Relaxed structures: amorphous Si84Zr16 oxynitride with 50% N

A learned potential made each cell by melting and quenching, and DFT then relaxed it at 0 K.

A cell of the glass, with its volume free (N30O31Si32Zr6), relaxed in r2SCAN+rVV10:
99
Lattice="10.7276 0 0 0 10.7276 0 0 0 10.7276" pbc="T T T"
N 7.589 0.553 0.011
N 7.848 3.697 0.149
O 4.29 7.631 0.094
N 0.543 10.341 0.099
N 6.958 8.42 0.316
O 5.184 3.376 0.394
N 10.282 5.365 0.472
Si 5.799 7.204 0.469
Si 0.157 6.943 0.561
Si 10.263 9.306 0.943
Si 0.583 4.167 1.126
Si 8.838 4.614 1.105
N 3.605 5.304 1.215
O 2.339 1.864 1.602
Si 7.724 0.373 1.716
O 8.87 9.778 1.741
Si 4.726 3.993 1.829
O 9.966 3.377 1.86
Zr 8.106 7.72 2.049
N 0.026 7.966 2
O 8.311 5.718 2.129
O 5.976 6.92 2.088
O 6.281 0.107 2.475
O 1.262 4.757 2.45
O 8.679 1.36 2.599
Si 2.798 5.157 2.772
O 1.714 10.214 2.776
Si 2.196 1.026 2.945
O 6.06 3.82 2.878
Si 9.858 2.306 3.191
O 3.779 0.942 3.35
N 3.718 3.794 3.255
Zr 1.826 8.386 3.477
Si 4.957 10.558 3.529
N 4.206 9.01 3.553
N 0.69 1.7 3.697
N 7.368 8.446 3.756
N 2.78 6.48 3.855
Zr 5.466 7.51 3.971
O 9.17 3.236 4.329
Si 5.153 3.916 4.318
N 5.079 5.522 4.871
O 5.562 0.217 5.009
O 0.754 8.5 5.108
Si 8.096 8.441 5.246
Si 3.533 6.027 5.337
Si 1.112 1.619 5.381
O 8.888 7.017 5.375
N 2.617 2.165 5.717
N 5.652 2.923 5.789
Si 9.419 3.374 5.935
N 9.029 9.649 6.02
O 6.758 8.252 6.244
Si 5.515 1.192 6.29
N 10.64 2.385 6.313
O 2.604 5.165 6.31
O 3.928 7.337 6.272
Si 0.067 9.358 6.314
N 0.829 0.12 6.388
O 9.768 4.89 6.379
O 7.156 5.254 6.543
Si 8.628 5.979 6.596
O 8.116 2.921 6.821
Si 6.672 3.745 6.977
O 6.889 0.637 7.117
Si 2.948 2.068 7.325
Si 8.285 10.532 7.329
N 4.265 0.916 7.51
Si 0.071 1.196 7.514
Si 7.057 7.875 7.816
Si 2.697 4.87 7.895
Si 4.064 7.444 7.912
N 0.097 8.649 7.917
N 8.476 6.912 8.03
O 3.453 3.448 8.088
N 9.354 0.731 8.218
O 1.143 4.75 8.329
N 3.33 8.905 8.277
O 5.641 7.459 8.371
N 1.4 1.883 8.45
N 7.894 9.262 8.577
Si 4.149 10.358 8.645
N 6.454 3.516 8.651
N 3.451 6.089 8.814
Si 9.419 8.176 8.752
O 9.812 3.259 8.994
Si 0.67 3.412 9.071
Zr 8.136 2.259 9.247
O 5.566 10.105 9.348
Zr 1.58 8.926 9.45
O 3.072 0.013 9.824
Si 6.982 9.823 10.069
Si 6.336 4.171 10.226
O 6.128 5.779 10.447
N 9.857 8.076 10.41
Zr 1.743 1.237 10.607
N 1.257 3.313 10.63
Si 3.242 6.376 10.588
N 1.719 7.147 10.646

A cell of the glass, with its volume free (N30O29Si31Zr6), relaxed in r2SCAN+rVV10:
96
Lattice="10.5254 0 0 0 10.5254 0 0 0 10.5254" pbc="T T T"
O 7.536 3.558 0.185
N 5.07 3.204 0.334
O 4.111 9.213 0.443
Si 9.129 3.793 0.468
N 1.564 0.903 0.633
O 7.465 6.921 0.774
Si 3.236 0.017 0.887
O 2.183 3.914 1.153
O 9.718 2.605 1.407
O 9.162 5.058 1.478
N 4.137 1.138 1.901
Si 5.242 2.415 1.878
O 6.163 5.38 2.148
O 6.712 1.811 2.176
O 3.498 5.88 2.228
Si 1.03 0.423 2.263
O 10.167 10.103 2.314
Si 7.267 6.716 2.385
Si 2.19 4.896 2.457
N 2.383 9.998 2.484
O 0.819 5.768 2.654
Si 9.82 2.532 3.032
Si 9.755 5.474 2.966
Si 4.877 6.17 3.02
N 5.926 7.519 3.057
O 4.931 3.348 3.235
N 7.341 9.857 3.213
Si 3.612 0.267 3.313
N 8.73 6.853 3.251
N 0.814 1.792 3.355
Si 7.121 1.006 3.569
Zr 9.275 8.979 3.663
N 8.597 1.779 3.933
O 2.291 4.031 3.851
Si 6.035 9.007 3.868
N 9.609 4.041 3.965
N 4.535 9.655 4.059
Si 1.934 2.539 4.426
N 3.337 1.553 4.468
O 4.42 5.932 4.548
Si 4.829 2.467 4.625
O 0.372 8.485 4.719
N 6.003 1.321 4.856
Si 8.689 3.02 5.121
O 6.351 8.886 5.511
O 8.687 10.006 5.508
O 7.305 3.599 5.707
Si 1.165 8.971 6.038
O 2.76 9.143 6.047
N 4.613 3.663 6.086
Si 4.577 5.564 6.079
Zr 4.539 10.128 6.111
N 1.742 2.76 6.192
N 0.674 0.079 6.339
N 9.451 2.257 6.465
Si 9.542 0.523 6.551
N 6.158 5.677 6.659
Si 7.49 9.469 6.726
Si 6.274 3.944 6.903
Si 1.805 1.089 7.087
Si 3.315 2.937 7.08
O 8.891 5.456 7.115
O 7.898 7.909 7.084
N 3.456 6.172 7.172
N 3.512 1.234 7.261
Si 7.524 6.381 7.327
O 0.662 8.056 7.288
O 6.137 10.148 7.469
O 0.644 5.322 7.734
Zr 0.163 3.259 7.76
N 8.619 10.405 7.795
Si 2.212 5.484 8.16
O 4.307 8.694 8.188
N 6.217 3.628 8.511
N 2.766 3.856 8.472
N 1.041 1.546 8.601
Si 3.767 7.245 8.575
Si 9.512 5.645 8.701
Si 0.804 7.922 8.906
N 7.637 6.156 9.048
N 2.184 6.897 9.195
Si 8.167 0.055 9.421
N 9.81 4.136 9.492
N 9.864 7.187 9.473
O 1.027 9.416 9.495
O 4.823 6.484 9.584
Zr 5.401 9.901 9.552
Si 0.592 0.427 9.83
N 6.799 1.018 9.77
Si 6.407 2.609 9.832
O 3.809 0.844 9.937
Si 8.189 7.573 9.911
N 7.466 9.073 9.854
O 9.539 0.524 10.18
Zr 2.887 2.652 10.288
Zr 6.131 5.285 10.352

A cell of the glass, with its volume free (N30O31Si32Zr6), relaxed in r2SCAN+rVV10:
99
Lattice="10.5871 0 0 0 10.5871 0 0 0 10.5871" pbc="T T T"
Si 4.327 0.467 0.146
N 9.268 5.34 0.067
N 5.887 1.152 0.228
N 4.18 4.306 0.339
O 0.193 10.344 0.333
N 7.328 3.122 0.408
Si 8.058 9.514 0.429
Si 5.312 5.544 0.459
O 4.656 7.056 0.462
O 6.538 8.964 0.543
Si 8.922 3.757 0.592
Si 9.745 6.876 0.745
Si 9.964 1.005 0.943
O 4.172 9.643 0.939
O 2.134 8.094 1.046
O 8.829 8.212 1
O 3.465 1.476 1.083
Si 3.179 3.066 1.085
N 8.337 0.454 1.243
Si 5.163 8.408 1.224
Si 7.056 1.668 1.365
O 6.139 5.421 1.843
O 9.209 3.646 2.23
N 0.12 6.565 2.197
Si 1.624 7.211 2.237
O 0.187 1.443 2.291
O 3.024 3.505 2.635
O 6.705 2.128 2.899
N 5.264 7.869 2.876
Si 6.326 6.524 2.995
O 7.912 6.994 3.035
Si 10.076 2.623 3.155
O 2.53 6.645 3.401
O 0.692 3.498 3.804
Zr 0.363 5.5 4.108
O 2.515 9.386 4.073
N 9.053 1.854 4.255
Si 7.337 1.952 4.397
O 3.355 1.239 4.491
Zr 3.875 8.007 4.475
Zr 2.794 3.151 4.568
N 6.465 5.83 4.569
Si 8.06 6.45 4.575
O 6.769 0.48 4.848
O 9.151 5.284 4.758
Si 2.328 0.105 5.042
O 9.815 9.87 4.984
N 0.57 7.353 5.28
Si 9.846 0.875 5.412
N 0.946 1.186 5.514
N 4.29 4.336 5.453
O 8.454 7.717 5.495
Si 5.989 4.561 5.641
N 7.019 3.14 5.653
Si 9.923 8.419 5.688
O 4.985 9.186 5.812
N 1.601 4.82 5.851
Si 6.032 10.41 6.115
N 3.285 6.999 6.348
Si 1.598 6.534 6.38
N 2.449 10.168 6.7
O 5.107 0.981 6.802
N 8.995 1.343 6.832
Si 4.079 5.465 6.81
Si 8.032 2.846 7.096
N 5.773 5.471 7.114
Si 1.63 1.041 7.158
N 2.744 2.371 7.21
O 9.777 8.835 7.324
N 7.166 9.846 7.269
Si 1.868 3.945 7.356
O 8.514 4.291 7.61
O 0.784 6.534 7.764
Zr 3.877 9.076 7.894
Si 4.194 1.668 7.983
Si 8.18 8.645 7.988
Si 8.075 0.519 8.074
N 3.141 4.846 8.107
N 0.49 3.823 8.311
N 7.952 7.038 8.268
Si 6.348 6.47 8.367
O 5.275 7.736 8.421
N 7.361 1.979 8.462
N 0.793 1.026 8.632
Zr 9.75 5.608 8.58
O 5.007 2.815 8.825
N 3.95 0.315 9.057
O 2.257 8.526 9.08
Zr 0.314 9.631 9.108
N 8.587 9.83 9.297
Si 0.671 2.597 9.48
Si 6.346 2.428 9.732
O 6.247 5.56 9.729
Si 2.933 4.59 9.767
N 0.043 7.515 10
Si 1.704 7.424 10.149
O 2.217 5.943 10.301
N 2.047 3.227 10.354
N 9.927 2.439 10.547

A cell of the glass, with its volume free (N30O29Si31Zr6), relaxed in r2SCAN+rVV10:
96
Lattice="10.6501 0 0 0 10.6501 0 0 0 10.6501" pbc="T T T"
Si 8.403 5.454 0.075
Si 9.52 0.518 0.367
O 7.367 8.614 0.453
O 6.944 5.592 0.85
Si 6.921 10.11 0.905
Si 1.514 10.397 0.913
O 6.935 2.796 1.035
Zr 2.798 4.183 1.007
Si 4.086 9.242 0.999
O 0.636 3.537 1.109
O 3.852 7.661 1.258
O 9.732 8.069 1.372
N 0.104 0.221 1.54
O 8.248 0.259 1.453
N 9.477 5.302 1.479
N 5.457 9.929 1.713
N 2.785 10.075 1.895
Si 10.17 3.948 2.316
Si 9.492 6.819 2.366
O 3.805 3.451 2.499
Si 6.794 5.824 2.496
Si 7.462 2.836 2.58
N 9.159 2.645 2.769
Si 3.904 7.137 2.835
N 5.296 6.211 3.036
O 7.99 6.828 3.006
N 2.685 5.967 3.106
O 6.942 4.307 3.179
Zr 10.295 0.847 3.447
O 6.565 1.762 3.357
O 0.043 6.983 3.414
Si 5.326 9.755 3.419
O 1.263 1.963 3.628
N 0.462 4.416 3.677
N 4.025 8.622 3.745
O 6.925 9.856 3.686
Si 2.913 10.009 3.837
Si 1.202 5.958 3.917
Zr 4.513 4.513 4.082
N 4.415 0.365 4.219
N 1.357 10.043 4.542
Si 5.62 1.54 4.682
Si 1.17 3.196 4.661
N 9.342 10.359 4.967
Si 7.669 10.108 5.117
O 5.211 2.982 5.226
N 2.549 3.697 5.55
O 4.181 5.785 5.7
N 1.343 6.097 5.654
O 7.096 8.713 5.727
Si 0.119 9.626 5.663
N 6.842 0.897 5.829
O 10.347 8.065 5.91
O 0.33 2.617 5.992
Si 2.763 5.306 6.223
Si 0.088 6.697 6.639
Si 7.613 1.777 7.12
O 8.579 3.081 7.07
N 9.314 5.779 7.165
Si 6.842 8.32 7.255
Zr 1.675 2.957 7.401
N 0.204 10.164 7.4
O 6.864 6.734 7.693
N 2.74 8.896 7.789
N 5.509 9.115 7.846
O 8.32 0.521 7.875
O 2.505 1.063 7.878
N 2.607 4.959 7.921
N 8.446 8.563 7.898
Si 9.117 4.283 8.054
O 6.387 2.225 8.169
O 0.709 6.875 8.165
Si 8.436 6.872 8.197
Si 1.715 10.069 8.198
Si 9.352 9.953 8.262
Si 4.107 8.454 8.575
Zr 5.574 0.326 8.671
N 0.093 4.124 8.804
Si 1.199 5.538 8.932
O 4.333 6.892 8.928
N 8.035 4.409 9.403
Si 3.575 5.549 9.368
Si 2.746 1.34 9.566
O 4.326 1.481 9.792
N 1.992 2.765 9.891
N 8.895 6.835 9.852
N 1.822 10.58 9.924
Zr 6.231 3.409 10.006
O 4.282 9.38 10.02
N 9.553 9.783 9.958
N 9.721 1.897 10.132
O 6.711 0.294 10.169
Si 0.303 2.953 10.192
N 4.453 4.409 10.25
N 2.116 5.749 10.309
Si 8.911 8.346 10.645

A cell of the glass, with its volume free (N30O31Si32Zr6), relaxed in r2SCAN+rVV10:
99
Lattice="10.7394 0 0 0 10.7394 0 0 0 10.7394" pbc="T T T"
N 1.893 3.687 0.023
Si 6.743 6.719 0.333
N 9.472 9.065 0.336
O 0.443 1.378 0.359
N 6.881 8.329 0.812
N 7.576 0.065 0.992
N 8.488 2.816 1.2
Si 3.609 0.57 1.444
N 3.428 2.207 1.415
N 6.91 5.33 1.395
Si 0.197 6.443 1.387
Si 1.807 8.959 1.376
Si 5.467 4.37 1.531
O 9.59 5.537 1.615
N 4.002 5.4 1.713
O 3.091 8.004 1.708
Si 0.69 0.891 1.881
Si 8.377 4.469 1.895
N 2.1 10.568 1.895
Si 8.403 1.185 1.954
N 0.409 8.17 2.071
Si 9.778 9.22 2.051
N 1.508 5.765 2.223
Zr 2.208 3.745 2.318
N 9.928 0.213 2.375
O 5.008 0.365 2.396
Zr 6.626 9.554 2.413
O 5.73 3.132 2.534
Si 2.995 6.563 2.497
O 0.833 2.279 2.779
Si 5.769 1.665 3.238
O 8.685 8.644 3.22
N 7.4 1.125 3.433
O 8.356 4.088 3.426
O 5.67 8.746 3.907
O 3.476 6.747 4.036
N 2.764 3.383 4.339
O 1.343 0.219 4.497
O 4.901 1.689 4.595
Zr 1.049 2.239 4.924
Si 8.868 4.532 4.928
O 5.477 5.11 4.908
Si 8.9 7.802 4.865
N 8.998 6.184 4.969
N 10.069 3.224 5.192
Si 4.341 6.214 5.286
Zr 8.416 1.802 5.422
Si 3.884 2.673 5.414
Si 5.931 8.769 5.49
Si 0.67 10.007 5.583
N 10.385 8.535 5.652
N 7.643 8.706 5.743
N 7.605 3.626 5.798
O 5.308 7.359 6.015
O 4.807 9.805 6.133
O 10.273 0.317 6.219
Si 6.154 4.338 6.248
O 2.73 1.868 6.419
O 4.883 3.303 6.536
N 1.895 9.165 6.56
N 3.535 5.872 6.687
N 7.741 0.72 6.982
Si 0.703 7.982 7.006
Si 3.521 9.51 7.144
Zr 8.823 9.661 7.16
O 1.916 3.9 7.62
N 6.458 5.361 7.581
N 0.982 6.398 7.56
Si 2.372 5.434 7.779
Si 2.372 2.384 7.976
O 3.353 0.054 8.093
O 9.266 5.544 8.163
Zr 4.86 6.679 8.15
O 4.063 8.452 8.21
N 10.343 8.311 8.402
Si 7.324 0.618 8.611
O 1.011 1.835 8.664
Si 7.727 5.319 8.664
Si 10.462 6.451 8.743
O 5.801 0.898 8.975
N 7.718 9.729 8.988
N 3.571 2.223 9.153
N 3.207 5.78 9.218
Si 4.255 0.691 9.261
O 8.345 1.532 9.481
O 7.635 4.008 9.598
O 7.615 6.597 9.704
O 10.107 3.465 9.881
Si 0.736 2.639 10.105
Si 10.73 8.454 10.108
Si 8.626 2.911 10.219
O 5.212 6.642 10.396
N 0.122 6.724 10.386
O 1.449 9.083 10.503
Si 3.458 2.993 10.637
Si 4.032 5.48 10.616
N 4.874 3.977 10.693
Si 7.882 9.498 10.653
O 4.075 10.716 10.723

A cell of the glass, with its volume free (N30O29Si31Zr6), relaxed in r2SCAN+rVV10:
96
Lattice="10.3231 0 0 0 10.3231 0 0 0 10.3231" pbc="T T T"
Zr 2.27 5.049 0.061
O 5.861 4.071 0.219
O 7.883 5.504 0.214
Si 4.798 0.289 0.442
N 3.386 3.335 0.464
N 1.172 9.234 0.708
O 6.075 9.636 0.706
Si 6.489 5.322 1.003
N 5.662 6.825 1.254
Si 6.729 8.209 1.353
O 8.741 0.093 1.474
Si 0.568 3.098 1.474
O 0.725 4.803 1.568
O 9.379 2.714 1.763
O 3.293 5.916 1.909
N 4.319 0.899 1.99
Si 3.498 2.474 1.985
N 8.285 7.795 2.145
Si 8.387 1.515 2.232
O 6.882 2.094 2.235
N 1.778 2.227 2.291
Si 1.74 8.865 2.286
N 7.11 4.963 2.548
Si 4.442 7.231 2.466
N 3.441 8.681 2.551
O 1.05 7.371 2.664
Si 0.737 5.802 2.979
N 5.874 8.574 3.037
N 4.308 3.578 3.091
Si 8.155 6.266 3.052
Si 4.625 9.853 3.106
Si 3.472 5.047 3.34
Zr 9.244 9.408 3.386
N 1.027 9.987 3.431
Zr 6.414 3.435 3.618
Si 1.496 1.282 3.743
N 9.601 5.682 3.718
N 8.718 1.055 3.811
N 1.867 4.893 3.867
N 4.231 6.397 4.063
O 2.985 1.525 4.461
Si 6.735 8.089 4.537
O 5.02 0.017 4.634
N 7.439 6.557 4.573
N 0.53 2.353 4.716
O 7.99 9.065 4.865
Si 9.168 2.062 5.084
O 8.233 3.455 5.058
Si 1.437 3.776 5.06
Si 4.051 7.255 5.528
O 5.405 3.155 5.607
Si 3.834 2.302 5.656
Zr 8.838 5.616 5.752
N 5.627 7.885 5.819
O 3.344 8.743 5.804
N 2.869 3.655 5.994
O 0.406 4.578 6.036
Si 4.609 9.819 6.187
O 8.978 1.275 6.512
N 4.107 1.118 6.804
N 3.777 6.274 6.928
O 10.183 7.002 6.853
N 6.842 5.237 7.022
Si 6.094 3.689 7.138
Si 6.13 6.813 7.129
Si 3.288 4.654 7.343
O 7.592 7.664 7.531
O 0.782 2.603 7.628
Si 0.526 4.205 7.647
N 5.711 9.869 7.559
N 6.806 2.218 7.733
Si 5.38 1.153 7.983
Si 8.231 1.232 7.954
O 9.342 4.591 8.039
N 4.62 3.816 8.12
Si 0.587 7.802 8.098
N 1.897 4.875 8.318
O 10.306 9.329 8.342
N 2.274 8.251 8.432
Si 3.721 7.272 8.462
N 5.406 7.553 8.507
Si 6.704 8.805 8.518
O 7.832 10.107 8.684
Zr 8.517 6.257 8.922
Si 0.64 1.852 9.033
O 9.377 1.497 9.142
O 1.767 0.741 9.194
N 10.197 7.12 9.539
N 5.074 1.526 9.634
O 3.556 6.303 9.739
Si 2.164 9.523 9.657
Si 4.736 3.212 9.771
O 7.532 8.12 9.981
O 3.73 9.597 10.077
O 0.787 3.045 10.177
Zr 9.481 9.118 10.151
